Relaxed structures from a DFT study of Si on Al's site at the intrinsic stacking fault on (111) in Al (Fm-3m)

They can include metastable forms, forms that only their symmetry keeps from distorting, and reference structures, such as a clean host or a free molecule. Many lattices were held, and may come from another functional. Learned potentials proposed many of the starting structures, and made any amorphous part.

A periodic cell with the fault and a point defect at one site (131 Al and 1 Si atoms), relaxed in r2SCAN:
132
Lattice="8.4618 -4.8854 0 0 9.7708 0 0 0 25.3872" pbc="T T T"
Al 5.641 -3.257 2.283
Al 1.41 -0.814 2.283
Al 4.231 -0.815 2.284
Al 7.052 -0.814 2.283
Al 0.001 1.628 2.283
Al 2.82 1.628 2.283
Al 5.641 1.628 2.283
Al 1.41 4.072 2.284
Al 4.231 4.071 2.283
Al 7.051 4.071 2.284
Al 0 6.514 2.283
Al 2.821 6.514 2.283
Al 7.052 -4.071 4.589
Al 2.82 -1.628 4.589
Al 5.641 -1.628 4.588
Al 1.41 0.814 4.589
Al 4.23 0.815 4.589
Al 7.051 0.814 4.589
Al 0 3.256 4.589
Al 2.821 3.256 4.589
Al 5.642 3.257 4.588
Al 1.41 5.699 4.588
Al 4.231 5.7 4.589
Al 0.001 8.143 4.589
Al 4.23 -2.442 6.899
Al 7.052 -2.443 6.902
Al 0.002 0.001 6.898
Al 2.818 0.001 6.898
Al 5.64 0 6.899
Al 1.41 2.44 6.898
Al 4.231 2.443 6.902
Al 7.052 2.444 6.899
Al 0.001 4.885 6.899
Al 2.82 4.885 6.899
Al 5.642 4.885 6.899
Al 1.41 7.328 6.902
Al 5.64 -3.255 9.198
Al 1.41 -0.812 9.203
Al 4.229 -0.813 9.195
Al 7.049 -0.814 9.198
Al 0.002 1.627 9.203
Al 2.819 1.627 9.203
Al 5.642 1.63 9.198
Al 1.41 4.07 9.195
Al 4.233 4.071 9.198
Al 7.053 4.072 9.195
Al 0.001 6.512 9.198
Al 2.82 6.512 9.198
Al 7.064 -4.071 11.506
Al 2.814 -1.617 11.506
Al 5.64 -1.628 11.508
Si 1.41 0.814 11.483
Al 4.218 0.814 11.506
Al 7.051 0.814 11.507
Al 0.006 3.246 11.506
Al 2.814 3.246 11.506
Al 5.643 3.258 11.508
Al 1.41 5.698 11.508
Al 4.231 5.7 11.507
Al 0.006 8.153 11.506
Al 5.641 -3.255 13.829
Al 1.41 -0.806 13.814
Al 4.228 -0.813 13.828
Al 7.05 -0.815 13.829
Al 0.007 1.624 13.814
Al 2.813 1.624 13.814
Al 5.642 1.63 13.829
Al 1.41 4.068 13.828
Al 4.232 4.071 13.829
Al 7.054 4.073 13.828
Al 0.001 6.513 13.829
Al 2.82 6.513 13.829
Al 7.053 -4.069 16.139
Al 2.818 -1.628 16.139
Al 5.64 -1.628 16.142
Al 1.41 0.814 16.131
Al 4.229 0.816 16.139
Al 7.051 0.814 16.14
Al -0.001 3.254 16.139
Al 2.821 3.254 16.139
Al 5.643 3.258 16.142
Al 1.41 5.698 16.142
Al 4.231 5.7 16.14
Al 0.003 8.143 16.139
Al 4.23 -2.442 18.441
Al 7.052 -2.443 18.441
Al 0.002 0.001 18.441
Al 2.818 0.001 18.441
Al 5.641 0 18.441
Al 1.41 2.44 18.441
Al 4.231 2.443 18.441
Al 7.052 2.443 18.441
Al 0 4.885 18.441
Al 2.821 4.885 18.441
Al 5.642 4.886 18.441
Al 1.41 7.328 18.441
Al 5.64 -3.257 20.751
Al 1.41 -0.813 20.752
Al 4.231 -0.814 20.75
Al 7.051 -0.813 20.751
Al 0.001 1.628 20.752
Al 2.82 1.628 20.752
Al 5.642 1.628 20.751
Al 1.41 4.072 20.75
Al 4.231 4.072 20.751
Al 7.051 4.071 20.75
Al -0.001 6.513 20.751
Al 2.821 6.513 20.751
Al 7.051 -4.071 23.057
Al 2.821 -1.629 23.057
Al 5.641 -1.628 23.058
Al 1.41 0.814 23.056
Al 4.231 0.814 23.057
Al 7.051 0.814 23.058
Al 0 3.257 23.057
Al 2.82 3.257 23.057
Al 5.641 3.257 23.058
Al 1.41 5.699 23.058
Al 4.231 5.7 23.058
Al 0 8.142 23.057
Al 4.231 -2.443 25.364
Al 7.051 -2.442 25.363
Al 0 0 25.364
Al 2.821 0 25.364
Al 5.642 0 25.364
Al 1.41 2.443 25.364
Al 4.232 2.443 25.363
Al 7.051 2.442 25.364
Al 0 4.886 25.364
Al 2.821 4.886 25.364
Al 5.641 4.885 25.364
Al 1.41 7.327 25.363

A periodic cell with the fault and a point defect at one site (131 Al and 1 Si atoms), relaxed in r2SCAN:
132
Lattice="8.4618 -4.8854 0 0 9.7708 0 0 0 25.3872" pbc="T T T"
Al 5.641 -3.257 2.287
Al 1.411 -0.814 2.286
Al 4.231 -0.814 2.286
Al 7.051 -0.814 2.285
Al 0.001 1.628 2.286
Al 2.821 1.628 2.285
Al 5.641 1.628 2.286
Al 1.411 4.071 2.286
Al 4.231 4.071 2.286
Al 7.052 4.071 2.285
Al 0 6.514 2.287
Al 2.821 6.514 2.285
Al 7.053 -4.071 4.592
Al 2.821 -1.628 4.594
Al 5.64 -1.627 4.592
Al 1.413 0.816 4.589
Al 4.228 0.816 4.589
Al 7.05 0.814 4.592
Al 0 3.257 4.594
Al 2.821 3.254 4.589
Al 5.641 3.257 4.594
Al 1.411 5.698 4.592
Al 4.23 5.698 4.592
Al 0.001 8.144 4.592
Al 7.052 -2.441 6.899
Al 0.003 0.002 6.898
Al 2.821 0.006 6.903
Al 5.638 0.002 6.898
Al 8.461 -0.001 6.899
Al 1.415 2.44 6.903
Al 4.226 2.44 6.903
Al 7.051 2.444 6.899
Al 2.821 4.882 6.898
Al 5.642 4.884 6.899
Al 1.412 7.328 6.899
Al 4.229 7.328 6.899
Al 5.641 -3.257 9.194
Al 1.416 -0.806 9.193
Al 4.225 -0.806 9.193
Al 7.05 -0.813 9.195
Al 0.01 1.629 9.193
Si 2.821 1.628 9.166
Al 5.631 1.629 9.193
Al 1.415 4.062 9.193
Al 4.227 4.062 9.193
Al 7.053 4.072 9.195
Al 0 6.514 9.194
Al 2.821 6.512 9.195
Al 7.053 -4.072 11.502
Al 2.821 -1.625 11.501
Al 5.641 -1.627 11.502
Al 1.42 0.82 11.49
Al 4.221 0.82 11.49
Al 7.05 0.814 11.502
Al 2.821 3.245 11.49
Al 0.003 3.255 11.501
Al 5.638 3.255 11.501
Al 1.411 5.699 11.502
Al 4.23 5.699 11.502
Al 0 8.144 11.502
Al 5.641 -3.257 13.824
Al 1.411 -0.812 13.824
Al 4.23 -0.812 13.824
Al 7.053 -0.815 13.826
Al 0.002 1.628 13.824
Al 2.821 1.628 13.818
Al 5.639 1.628 13.824
Al 1.412 4.07 13.824
Al 4.23 4.07 13.824
Al 7.05 4.07 13.826
Al 0 6.514 13.824
Al 2.821 6.516 13.826
Al 7.052 -4.071 16.14
Al 2.821 -1.628 16.14
Al 5.641 -1.628 16.14
Al 1.412 0.815 16.14
Al 4.229 0.815 16.14
Al 7.051 0.814 16.14
Al 0 3.257 16.14
Al 2.821 3.254 16.14
Al 5.641 3.257 16.14
Al 1.41 5.699 16.14
Al 4.231 5.699 16.14
Al 0 8.143 16.14
Al 4.231 -2.443 18.442
Al 7.051 -2.443 18.442
Al 0 0 18.441
Al 2.821 0.001 18.443
Al 5.641 0 18.441
Al 1.411 2.442 18.443
Al 4.23 2.442 18.443
Al 7.052 2.442 18.442
Al 0 4.886 18.442
Al 2.821 4.886 18.441
Al 5.641 4.886 18.442
Al 1.41 7.328 18.442
Al 5.641 -3.257 20.753
Al 1.41 -0.814 20.753
Al 4.232 -0.814 20.753
Al 7.051 -0.814 20.753
Al 0 1.628 20.753
Al 2.821 1.628 20.752
Al 5.642 1.628 20.753
Al 1.41 4.072 20.753
Al 4.231 4.072 20.753
Al 7.052 4.071 20.753
Al 0 6.514 20.753
Al 2.821 6.514 20.753
Al 2.821 -1.629 23.058
Al 5.642 -1.629 23.059
Al 1.41 0.814 23.059
Al 4.231 0.814 23.059
Al 7.052 0.814 23.059
Al -0.001 3.257 23.058
Al 2.821 3.257 23.059
Al 5.642 3.257 23.058
Al 8.461 3.256 23.059
Al 1.41 5.701 23.059
Al 4.231 5.701 23.059
Al 7.051 5.699 23.059
Al 4.231 -2.442 25.366
Al 7.052 -2.443 25.366
Al -0.001 0 25.366
Al 2.821 0 25.366
Al 5.642 0 25.366
Al 1.411 2.442 25.366
Al 4.23 2.442 25.366
Al 7.051 2.442 25.366
Al 0.001 4.885 25.366
Al 2.821 4.886 25.366
Al 5.641 4.885 25.366
Al 1.41 7.329 25.366

A periodic cell with the fault and a point defect at one site (131 Al and 1 Si atoms), relaxed in r2SCAN:
132
Lattice="8.4618 -4.8854 0 0 9.7708 0 0 0 25.3872" pbc="T T T"
Al 5.643 -3.258 2.292
Al 1.407 -0.812 2.286
Al 4.229 -0.815 2.289
Al 7.053 -0.815 2.289
Al 0 1.625 2.286
Al 2.819 1.627 2.292
Al 5.642 1.63 2.289
Al 1.409 4.07 2.289
Al 4.232 4.071 2.289
Al 7.055 4.073 2.286
Al 0 6.516 2.292
Al 2.82 6.515 2.289
Al 7.058 -4.075 4.598
Al 2.816 -1.626 4.59
Al 5.64 -1.629 4.59
Al 1.404 0.811 4.598
Al 4.231 0.816 4.59
Al 7.053 0.814 4.59
Al 0 3.252 4.59
Al 2.822 3.256 4.59
Al 5.646 3.26 4.59
Al 1.409 5.699 4.59
Al 4.231 5.701 4.59
Al 0 8.15 4.598
Al 7.056 -2.452 6.892
Al 4.23 -2.442 6.892
Si 0 0 6.903
Al 2.81 0.001 6.892
Al 5.641 0 6.891
Al 1.406 2.433 6.892
Al 4.232 2.443 6.892
Al 7.057 2.452 6.892
Al 0 4.884 6.892
Al 2.821 4.885 6.891
Al 5.652 4.886 6.892
Al 1.405 7.337 6.892
Al 5.644 -3.259 9.187
Al 1.406 -0.811 9.181
Al 4.231 -0.815 9.185
Al 7.052 -0.814 9.185
Al 0 1.623 9.181
Al 2.818 1.627 9.187
Al 5.64 1.629 9.185
Al 1.41 4.072 9.185
Al 4.231 4.07 9.185
Al 7.056 4.074 9.181
Al 0 6.517 9.187
Al 2.821 6.514 9.185
Al 7.053 -4.072 11.501
Al 2.82 -1.628 11.494
Al 5.64 -1.63 11.497
Al 1.409 0.813 11.501
Al 4.23 0.816 11.497
Al 7.053 0.814 11.497
Al 0 3.256 11.494
Al 2.822 3.256 11.497
Al 5.642 3.257 11.494
Al 1.409 5.699 11.497
Al 4.231 5.701 11.497
Al 0 8.144 11.501
Al 5.641 -3.257 13.825
Al 1.409 -0.814 13.827
Al 4.231 -0.814 13.824
Al 7.052 -0.814 13.824
Al 0 1.627 13.827
Al 2.821 1.629 13.825
Al 5.641 1.629 13.824
Al 1.41 4.071 13.824
Al 4.231 4.071 13.824
Al 7.052 4.072 13.827
Al 0 6.514 13.825
Al 2.821 6.514 13.824
Al 7.052 -4.071 16.143
Al 2.821 -1.629 16.141
Al 5.641 -1.628 16.142
Al 1.41 0.814 16.143
Al 4.231 0.814 16.142
Al 7.051 0.814 16.142
Al 0 3.257 16.141
Al 2.82 3.258 16.142
Al 5.641 3.257 16.141
Al 1.411 5.699 16.142
Al 4.23 5.699 16.142
Al 0 8.142 16.143
Al 4.231 -2.443 18.445
Al 7.052 -2.442 18.445
Al 0 0 18.444
Al 2.821 0 18.445
Al 5.641 0 18.445
Al 1.41 2.443 18.445
Al 4.231 2.443 18.445
Al 7.051 2.443 18.445
Al 0 4.885 18.445
Al 2.821 4.885 18.445
Al 5.641 4.885 18.445
Al 1.411 7.328 18.445
Al 5.64 -3.256 20.754
Al 1.41 -0.814 20.756
Al 4.232 -0.815 20.755
Al 7.051 -0.813 20.755
Al 0 1.629 20.756
Al 2.821 1.629 20.754
Al 5.64 1.628 20.755
Al 1.41 4.072 20.755
Al 4.23 4.071 20.755
Al 7.051 4.071 20.756
Al 0 6.513 20.754
Al 2.821 6.513 20.755
Al 7.052 -4.072 23.061
Al 2.821 -1.629 23.062
Al 5.642 -1.628 23.061
Al 1.41 0.814 23.061
Al 4.231 0.814 23.061
Al 7.051 0.814 23.061
Al 0 3.258 23.062
Al 2.82 3.257 23.061
Al 5.641 3.257 23.062
Al 1.411 5.7 23.061
Al 4.231 5.699 23.061
Al 0 8.143 23.061
Al 4.231 -2.443 25.368
Al 7.052 -2.443 25.369
Al 0 0 25.367
Al 2.82 0 25.369
Al 5.641 0 25.37
Al 1.41 2.442 25.369
Al 4.231 2.443 25.368
Al 7.052 2.443 25.369
Al 0 4.885 25.368
Al 2.821 4.885 25.37
Al 5.642 4.886 25.369
Al 1.41 7.329 25.369

A periodic cell with the fault and a point defect at one site (131 Al and 1 Si atoms), relaxed in r2SCAN:
132
Lattice="8.4618 -4.8854 0 0 9.7708 0 0 0 25.3872" pbc="T T T"
Al 5.641 -3.257 2.28
Al 1.415 -0.805 2.28
Al 4.226 -0.805 2.28
Al 7.052 -0.814 2.281
Al 0.011 1.628 2.28
Si 2.821 1.628 2.282
Al 5.63 1.628 2.28
Al 1.416 4.062 2.28
Al 4.225 4.062 2.28
Al 7.051 4.071 2.281
Al 0 6.514 2.28
Al 2.821 6.514 2.281
Al 7.052 -4.072 4.578
Al 2.821 -1.625 4.578
Al 5.642 -1.627 4.578
Al 1.416 0.818 4.571
Al 4.225 0.818 4.571
Al 7.051 0.813 4.578
Al 2.821 3.25 4.571
Al 0.003 3.255 4.578
Al 5.638 3.255 4.578
Al 1.411 5.7 4.578
Al 4.23 5.7 4.578
Al -0.001 8.143 4.578
Al 4.23 -2.442 6.885
Al 7.052 -2.442 6.885
Al 0.002 0.001 6.882
Al 2.821 0.003 6.887
Al 5.64 0.001 6.882
Al 1.413 2.441 6.887
Al 4.228 2.441 6.887
Al 7.051 2.443 6.885
Al 0 4.884 6.885
Al 2.821 4.884 6.882
Al 5.641 4.884 6.885
Al 1.411 7.329 6.885
Al 5.641 -3.257 9.187
Al 1.411 -0.814 9.187
Al 4.23 -0.814 9.187
Al 7.052 -0.814 9.189
Al 0.001 1.629 9.187
Al 2.821 1.628 9.188
Al 5.641 1.629 9.187
Al 1.41 4.07 9.187
Al 4.231 4.07 9.187
Al 7.051 4.071 9.189
Al 0 6.514 9.187
Al 2.821 6.514 9.189
Al 7.051 -4.071 11.503
Al 2.821 -1.629 11.503
Al 5.641 -1.629 11.503
Al 1.411 0.815 11.504
Al 4.23 0.815 11.504
Al 7.052 0.814 11.503
Al -0.001 3.257 11.503
Al 2.821 3.256 11.504
Al 5.642 3.257 11.503
Al 1.41 5.7 11.503
Al 4.231 5.7 11.503
Al 0 8.142 11.503
Al 5.641 -3.257 13.831
Al 1.41 -0.814 13.831
Al 4.231 -0.814 13.831
Al 7.052 -0.814 13.831
Al 0 1.628 13.831
Al 2.821 1.628 13.829
Al 5.641 1.628 13.831
Al 1.41 4.072 13.831
Al 4.231 4.072 13.831
Al 7.051 4.071 13.831
Al 0 6.514 13.831
Al 2.821 6.514 13.831
Al 7.05 -4.071 16.146
Al 2.821 -1.629 16.146
Al 5.642 -1.63 16.146
Al 1.41 0.814 16.146
Al 4.231 0.814 16.146
Al 7.053 0.814 16.146
Al 0 3.257 16.146
Al 2.821 3.257 16.146
Al 5.641 3.257 16.146
Al 1.41 5.701 16.146
Al 4.231 5.701 16.146
Al -0.001 8.141 16.146
Al 4.231 -2.442 18.448
Al 7.052 -2.443 18.448
Al 0 0 18.449
Al 2.821 0.001 18.448
Al 5.642 0 18.449
Al 1.411 2.442 18.448
Al 4.23 2.442 18.448
Al 7.051 2.442 18.448
Al 0.001 4.886 18.448
Al 2.821 4.886 18.449
Al 5.641 4.886 18.448
Al 1.41 7.328 18.448
Al 5.641 -3.257 20.76
Al 1.411 -0.813 20.759
Al 4.23 -0.813 20.759
Al 7.051 -0.814 20.758
Al 0.001 1.628 20.759
Al 2.821 1.628 20.759
Al 5.64 1.628 20.759
Al 1.411 4.07 20.759
Al 4.23 4.07 20.759
Al 7.052 4.071 20.758
Al 0 6.514 20.76
Al 2.821 6.514 20.758
Al 7.053 -4.072 23.064
Al 2.821 -1.627 23.068
Al 5.641 -1.627 23.064
Al 1.413 0.816 23.063
Al 4.228 0.816 23.063
Al 7.05 0.814 23.064
Al 0.001 3.256 23.068
Al 2.821 3.254 23.063
Al 5.64 3.256 23.068
Al 1.411 5.699 23.064
Al 4.23 5.699 23.064
Al 0 8.144 23.064
Al 4.23 -2.442 25.368
Al 7.052 -2.442 25.368
Al 0.003 0.002 25.368
Al 2.821 0.007 25.376
Al 5.638 0.002 25.368
Al 1.417 2.439 25.376
Al 4.225 2.439 25.376
Al 7.051 2.443 25.368
Al 0 4.884 25.368
Al 2.821 4.882 25.368
Al 5.641 4.884 25.368
Al 1.411 7.328 25.368

A periodic cell with the fault and a point defect at one site (131 Al and 1 Si atoms), relaxed in r2SCAN:
132
Lattice="8.4618 -4.8854 0 0 9.7708 0 0 0 25.3872" pbc="T T T"
Al 5.645 -3.259 2.275
Al 1.404 -0.811 2.267
Al 4.23 -0.815 2.275
Al 7.052 -0.815 2.275
Al 0 1.621 2.267
Al 2.817 1.627 2.275
Al 5.641 1.629 2.275
Al 1.409 4.071 2.275
Al 4.232 4.071 2.275
Al 7.058 4.075 2.267
Al 0 6.518 2.275
Al 2.821 6.515 2.275
Al 7.054 -4.073 4.579
Al 2.819 -1.628 4.573
Al 5.642 -1.63 4.577
Al 1.407 0.813 4.579
Al 4.23 0.815 4.577
Al 7.052 0.815 4.577
Al 0 3.255 4.573
Al 2.82 3.256 4.577
Al 5.643 3.258 4.573
Al 1.409 5.701 4.577
Al 4.232 5.7 4.577
Al 0 8.146 4.579
Al 4.231 -2.443 6.889
Al 7.052 -2.444 6.887
Al 0 0 6.888
Al 2.82 0 6.887
Al 5.641 0 6.887
Al 1.41 2.442 6.887
Al 4.23 2.442 6.889
Al 7.052 2.444 6.887
Al 0 4.886 6.889
Al 2.821 4.885 6.887
Al 5.642 4.886 6.887
Al 1.41 7.329 6.887
Al 5.641 -3.257 9.189
Al 1.409 -0.814 9.19
Al 4.231 -0.814 9.19
Al 7.051 -0.814 9.19
Al 0 1.627 9.19
Al 2.821 1.629 9.189
Al 5.641 1.628 9.19
Al 1.41 4.071 9.19
Al 4.231 4.071 9.19
Al 7.052 4.072 9.19
Al 0 6.514 9.189
Al 2.82 6.514 9.19
Al 7.052 -4.071 11.506
Al 2.821 -1.629 11.506
Al 5.641 -1.628 11.506
Al 1.41 0.814 11.506
Al 4.232 0.815 11.506
Al 7.051 0.813 11.506
Al 0 3.257 11.506
Al 2.821 3.257 11.506
Al 5.641 3.257 11.506
Al 1.41 5.699 11.506
Al 4.23 5.7 11.506
Al 0 8.142 11.506
Al 5.641 -3.257 13.832
Al 1.41 -0.814 13.832
Al 4.232 -0.815 13.832
Al 7.051 -0.813 13.832
Al 0 1.628 13.832
Al 2.821 1.629 13.832
Al 5.641 1.628 13.832
Al 1.41 4.072 13.832
Al 4.23 4.071 13.832
Al 7.052 4.071 13.832
Al 0 6.514 13.832
Al 2.821 6.513 13.832
Al 7.052 -4.072 16.148
Al 2.821 -1.629 16.149
Al 5.641 -1.628 16.148
Al 1.409 0.814 16.148
Al 4.231 0.814 16.148
Al 7.051 0.814 16.148
Al 0 3.257 16.149
Al 2.82 3.257 16.148
Al 5.641 3.257 16.149
Al 1.41 5.7 16.148
Al 4.231 5.699 16.148
Al 0 8.143 16.148
Al 4.23 -2.442 18.449
Al 0 0 18.45
Al 4.231 2.443 18.449
Al 0 4.885 18.449
Al 7.052 -2.444 18.451
Al 2.82 0 18.451
Al 5.641 0 18.451
Al 1.41 2.442 18.451
Al 7.052 2.444 18.451
Al 2.821 4.885 18.451
Al 5.642 4.885 18.451
Al 1.41 7.329 18.451
Al 5.643 -3.258 20.765
Al 1.407 -0.813 20.759
Al 4.23 -0.815 20.761
Al 7.052 -0.815 20.761
Al 0 1.625 20.759
Al 2.819 1.628 20.765
Al 5.642 1.63 20.761
Al 1.409 4.07 20.761
Al 4.232 4.071 20.761
Al 7.054 4.073 20.759
Al 0 6.516 20.765
Al 2.82 6.515 20.761
Al 7.058 -4.075 23.071
Al 2.817 -1.627 23.063
Al 5.641 -1.629 23.063
Al 1.404 0.811 23.071
Al 4.23 0.815 23.063
Al 7.052 0.815 23.063
Al 0 3.253 23.063
Al 2.821 3.256 23.063
Al 5.645 3.259 23.063
Al 1.409 5.7 23.063
Al 4.232 5.7 23.063
Al 0 8.15 23.071
Al 7.057 -2.452 25.363
Al 4.231 -2.443 25.363
Si 0 0 25.363
Al 2.81 0 25.363
Al 5.641 0 25.363
Al 1.405 2.433 25.363
Al 4.231 2.443 25.363
Al 7.057 2.452 25.363
Al 0 4.885 25.363
Al 2.821 4.885 25.363
Al 5.652 4.885 25.363
Al 1.405 7.338 25.363
